Relaxed structures: P6/mmm ZrB2(10-11) on C2/m As2Te3(001)

6 cells of ZrB2(10-11) on 3 of As2Te3(001), with [2-1-1-3] along [1-30]; the film is strained by +4.4% and −0.5% in the plane and −0.2% along its normal. The learned potential PET-MAD placed the film on the substrate, for up to three pairs of terminations. DFT then relaxed up to 6 Å on each side of the interface, with the rest of the substrate held and the rest of the film rigid, and the same atoms of each slab alone.

The interface (36 As, 72 B, 54 Te and 36 Zr atoms), relaxed in r2SCAN+rVV10:
198
Lattice="-6.0325 -7.3267 0 6.0325 -7.3267 0 0 0 56" pbc="T T F"
As -1.996 -7.676 7.24
As 2.025 -7.676 7.24
As 0.014 -0.349 7.24
Te 0.003 -12.551 8.087
Te -2.008 -5.224 8.087
Te 2.014 -5.224 8.087
Te -4.007 -8.746 8.677
Te 0.014 -8.746 8.677
Te 4.036 -8.746 8.677
As -4.025 -6.027 10.056
As -0.003 -6.027 10.056
As 4.018 -6.027 10.056
Te -2.01 -10.848 11.153
Te 2.012 -10.848 11.153
Te 0.001 -3.521 11.153
Te -0.002 -14.357 11.809
Te -2.012 -7.03 11.809
Te 2.009 -7.03 11.809
As 0 -11.829 12.905
As -2.011 -4.503 12.905
As 2.011 -4.503 12.905
Te -4.022 -9.211 14.365
Te 0 -9.211 14.365
Te 4.022 -9.211 14.365
Te -4.022 -5.407 14.836
Te 0 -5.407 14.836
Te 4.022 -5.407 14.836
As -2.011 -10.3 15.863
As 2.011 -10.3 15.863
As 0 -2.974 15.863
As 0 -14.109 17.117
As -2.011 -6.782 17.117
As 2.011 -6.782 17.117
Te 0 -11.675 18.143
Te -2.011 -4.349 18.143
Te 2.011 -4.349 18.143
Te -4.022 -7.872 18.615
Te 0 -7.872 18.615
Te 4.022 -7.872 18.615
As -4.022 -5.253 20.074
As 0 -5.253 20.074
As 4.022 -5.253 20.074
Te -2.011 -10.048 21.16
Te 2.011 -10.048 21.16
Te 0 -2.721 21.16
Te 0 -13.552 21.809
Te -2.011 -6.225 21.809
Te 2.011 -6.225 21.809
As 0 -11.02 22.895
As -2.011 -3.693 22.895
As 2.011 -3.693 22.895
Te -4.022 -8.401 24.355
Te 0 -8.401 24.355
Te 4.022 -8.401 24.355
Te -2.011 -11.924 24.826
Te 2.011 -11.924 24.826
Te 0 -4.597 24.826
As -2.011 -9.491 25.852
As 2.011 -9.491 25.852
As 0 -2.164 25.852
As 0 -13.299 27.106
As -2.011 -5.972 27.106
As 2.011 -5.972 27.106
Te 0 -10.866 28.133
Te -2.011 -3.539 28.133
Te 2.011 -3.539 28.133
Te -4.022 -7.062 28.604
Te 0 -7.062 28.604
Te 4.022 -7.062 28.604
As -2.011 -11.77 30.064
As 2.011 -11.77 30.064
As 0 -4.443 30.064
Te 1.976 -9.205 31.087
Te 0.067 -1.903 31.145
Te 0.055 -12.902 31.704
Te -1.989 -9.457 31.747
Te -2.01 -5.386 31.736
Te 1.94 -5.533 31.756
As -2.016 -2.494 32.654
As -0.009 -10.689 33.143
As 2.207 -3.359 33.301
Te 3.789 -7.245 33.819
Te -1.878 -11.626 34.931
Te -4.318 -5.621 35.243
As -4.661 -8.176 35.811
Te -1.349 -8.232 35.838
Te -0.986 -4.096 35.752
Te 1.892 -9.634 35.861
As 1.398 -5.245 35.924
As 4.931 -7.915 36.06
B 1.434 -10.687 37.822
B -1.594 -9.453 37.802
B 4.456 -6.994 37.824
B -4.592 -8.278 37.87
B 1.393 -5.817 37.855
B -1.57 -4.619 37.867
Zr 0.604 -13.066 37.972
Zr 0.591 -8.135 38.049
Zr 3.596 -4.46 38.032
Zr 3.656 -9.358 38.085
Zr -2.461 -6.884 38.067
Zr 0.62 -3.267 38.126
B -0.255 -10.582 38.404
B 2.769 -6.898 38.447
B -3.252 -9.38 38.451
B -0.272 -5.703 38.522
B -3.26 -4.46 38.463
B -0.215 -0.821 38.563
B -0.64 -11.633 39.852
B 2.385 -7.976 39.872
B -0.655 -6.756 39.893
B -3.672 -5.522 39.872
B 2.404 -3.105 39.885
B -0.624 -1.879 39.918
Zr 4.551 -6.724 40.245
Zr 1.529 -10.375 40.253
Zr -1.478 -9.163 40.251
Zr -4.49 -7.942 40.265
Zr 1.539 -5.505 40.263
Zr -1.481 -4.273 40.285
B 0.689 -12.794 40.569
B -2.317 -11.584 40.576
B 3.712 -9.137 40.603
B 0.688 -7.925 40.578
B -2.336 -6.698 40.594
B 0.702 -3.042 40.605
B 0.304 -13.857 42.044
B 0.306 -8.973 42.049
B 3.329 -5.314 42.045
B 3.318 -10.194 42.051
B -2.71 -7.752 42.054
B 0.311 -4.093 42.057
Zr -0.543 -11.386 42.403
Zr -3.551 -10.174 42.412
Zr 2.474 -7.729 42.41
Zr -0.54 -6.511 42.413
Zr -3.562 -5.283 42.407
Zr -0.539 -1.623 42.413
B 1.636 -10.133 42.772
B -1.38 -8.912 42.772
B -4.396 -7.691 42.772
B 4.652 -6.47 42.772
B 1.636 -5.249 42.772
B -1.38 -4.028 42.772
B 1.25 -11.187 44.207
B -1.766 -9.966 44.207
B -4.782 -8.745 44.207
B 4.267 -7.523 44.207
B 1.25 -6.302 44.207
B -1.766 -5.081 44.207
Zr 0.409 -13.59 44.564
Zr 3.425 -9.927 44.564
Zr 0.409 -8.705 44.564
Zr -2.607 -7.484 44.564
Zr 3.425 -5.042 44.564
Zr 0.409 -3.821 44.564
B -0.437 -11.121 44.92
B -3.453 -9.899 44.92
B 2.579 -7.457 44.92
B -0.437 -6.236 44.92
B -3.453 -5.015 44.92
B -0.437 -1.352 44.92
B -0.821 -12.175 46.377
B 2.195 -8.512 46.377
B -0.821 -7.291 46.377
B -3.837 -6.07 46.377
B 2.195 -3.627 46.377
B -0.821 -2.406 46.377
Zr 1.35 -10.929 46.688
Zr -1.666 -9.708 46.688
Zr -4.683 -8.487 46.688
Zr 4.366 -7.266 46.688
Zr 1.35 -6.045 46.688
Zr -1.666 -4.824 46.688
B 0.507 -13.336 47.091
B 3.523 -9.672 47.091
B 0.507 -8.451 47.091
B -2.509 -7.23 47.091
B 3.523 -4.788 47.091
B 0.507 -3.567 47.091
B 0.118 -14.423 48.625
B 3.134 -10.76 48.625
B 0.118 -9.539 48.625
B -2.898 -8.318 48.625
B 3.134 -5.876 48.625
B 0.118 -4.654 48.625
Zr -0.728 -11.932 48.852
Zr 2.288 -8.269 48.852
Zr -0.728 -7.048 48.852
Zr -3.744 -5.827 48.852
Zr 2.288 -3.385 48.852
Zr -0.728 -2.163 48.852
B 1.421 -10.73 49.103
B -1.595 -9.509 49.103
B -4.611 -8.288 49.103
B 4.437 -7.067 49.103
B 1.421 -5.845 49.103
B -1.595 -4.624 49.103

The strained slab of P6/mmm ZrB2(10-11) alone (72 B and 36 Zr atoms), relaxed in r2SCAN+rVV10:
108
Lattice="-6.0325 -7.3267 0 6.0325 -7.3267 0 0 0 25.6" pbc="T T F"
B 2.286 -11.28 7.192
B -0.73 -10.059 7.192
B -3.746 -8.838 7.192
B 5.302 -7.617 7.192
B 2.286 -6.395 7.192
B -0.73 -5.174 7.192
Zr -1.603 -12.564 7.393
Zr 1.413 -8.901 7.393
Zr -1.603 -7.679 7.393
Zr -4.62 -6.458 7.393
Zr 1.413 -4.016 7.393
Zr -1.603 -2.795 7.393
B 0.58 -11.262 7.708
B -2.436 -10.041 7.708
B 3.596 -7.599 7.708
B 0.58 -6.378 7.708
B -2.436 -5.157 7.708
B 0.58 -1.494 7.708
B 0.176 -12.384 9.167
B -2.84 -11.162 9.167
B 3.192 -8.72 9.167
B 0.176 -7.499 9.167
B -2.84 -6.278 9.167
B 0.176 -2.615 9.167
Zr 2.342 -11.124 9.598
Zr -0.674 -9.903 9.598
Zr -3.69 -8.681 9.598
Zr 5.359 -7.46 9.598
Zr 2.342 -6.239 9.598
Zr -0.674 -5.018 9.598
B -1.514 -12.324 9.893
B 1.502 -8.661 9.893
B -1.514 -7.44 9.893
B -4.53 -6.219 9.893
B 1.502 -3.776 9.893
B -1.514 -2.555 9.893
B 1.116 -9.714 11.364
B -1.9 -8.493 11.364
B -4.916 -7.272 11.364
B 4.133 -6.051 11.364
B 1.116 -4.83 11.364
B -1.9 -3.609 11.364
Zr 0.268 -12.138 11.72
Zr -2.748 -10.917 11.72
Zr 3.284 -8.474 11.72
Zr 0.268 -7.253 11.72
Zr -2.748 -6.032 11.72
Zr 0.268 -2.369 11.72
B 2.446 -10.876 12.083
B -0.57 -9.655 12.083
B -3.586 -8.434 12.083
B 5.462 -7.213 12.083
B 2.446 -5.992 12.083
B -0.57 -4.771 12.083
B 2.06 -11.93 13.518
B -0.956 -10.709 13.518
B -3.972 -9.488 13.518
B 5.077 -8.267 13.518
B 2.06 -7.045 13.518
B -0.956 -5.824 13.518
Zr 1.219 -9.448 13.875
Zr -1.797 -8.227 13.875
Zr -4.813 -7.006 13.875
Zr 4.235 -5.785 13.875
Zr 1.219 -4.564 13.875
Zr -1.797 -3.343 13.875
B 0.373 -11.864 14.231
B -2.643 -10.643 14.231
B 3.389 -8.2 14.231
B 0.373 -6.979 14.231
B -2.643 -5.758 14.231
B 0.373 -2.095 14.231
B -0.011 -12.918 15.688
B 3.005 -9.255 15.688
B -0.011 -8.034 15.688
B -3.027 -6.813 15.688
B 3.005 -4.37 15.688
B -0.011 -3.149 15.688
Zr 2.16 -11.672 15.999
Zr -0.856 -10.451 15.999
Zr -3.873 -9.23 15.999
Zr 5.176 -8.009 15.999
Zr 2.16 -6.788 15.999
Zr -0.856 -5.567 15.999
B 1.317 -9.194 16.402
B -1.699 -7.973 16.402
B -4.716 -6.752 16.402
B 4.333 -5.531 16.402
B 1.317 -4.31 16.402
B -1.7 -3.089 16.402
B 0.928 -10.282 17.936
B -2.088 -9.061 17.936
B -5.105 -7.84 17.936
B 3.944 -6.619 17.936
B 0.928 -5.398 17.936
B -2.088 -4.176 17.936
Zr 0.082 -12.675 18.163
Zr 3.098 -9.012 18.163
Zr 0.082 -7.791 18.163
Zr -2.934 -6.57 18.163
Zr 3.098 -4.128 18.163
Zr 0.082 -2.907 18.163
B 2.231 -11.473 18.415
B -0.785 -10.252 18.415
B -3.801 -9.031 18.415
B 5.247 -7.81 18.415
B 2.231 -6.589 18.415
B -0.785 -5.367 18.415
